Relaxed surfaces of FeCoV6N8 (P3m1)

Miller indices refer to the conventional cell with roughly a = 2.7 Å, c = 20.7 Å. A slab's termination, or an adsorbate's site, needn't be the most stable one. Unless it was free, the lattice is the bulk crystal's, which may come from another functional.

A (0001) slab (2 Co, 2 Fe, 16 N and 12 V atoms, net moment 6.5 μB), relaxed in r2SCAN with the first 18 atoms held:
32
Lattice="2.7417 0 0 0 4.7487 0 0 0 35.2633" pbc="T T F"
N 0 1.583 12.58
N 1.371 3.957 12.58
V 0 0 13.881
V 1.371 2.374 13.881
N 0 1.583 15.199
N 1.371 3.957 15.199
V 0 0 16.513
V 1.371 2.374 16.513
N 0 1.583 17.828
N 1.371 3.957 17.828
V 0 0 19.145
V 1.371 2.374 19.145
N 0 1.583 20.456
N 1.371 3.957 20.456
V 0 0 21.777
V 1.371 2.374 21.777
N 0 1.583 23.075
N 1.371 3.957 23.075
N 1.371 0.812 7.704
Fe 0 4.606 8.547
Fe 1.371 2.31 8.715
N 0 1.618 10.05
N 1.371 3.949 9.961
V 0 0 11.228
V 1.371 2.382 11.257
V 0 0.005 24.418
V 1.371 2.373 24.444
N 1.371 3.97 25.579
N 0 1.574 25.66
Co 0 0.022 26.954
Co 1.371 2.432 27.003
N 0 3.205 27.822

A (0001) slab (1 Co, 1 Fe, 8 N and 6 V atoms, net moment 2.9 μB), relaxed in r2SCAN with the first 8 atoms held:
16
Lattice="2.7417 0 0 -1.3708 2.3744 0 0 0 34.2297" pbc="T T F"
N 0 1.583 12.58
V 0 0 13.881
N 0 1.583 15.199
V 0 0 16.513
N 0 1.583 17.828
V 0 0 19.145
N 0 1.583 20.456
V 0 0 21.777
N 1.371 0.791 7.723
Fe 0 0 8.602
N 0 1.583 10.038
V 0 0 11.231
N 0 1.583 23.103
V 0 0 24.405
N 0 1.583 25.834
Co 0 0 26.798
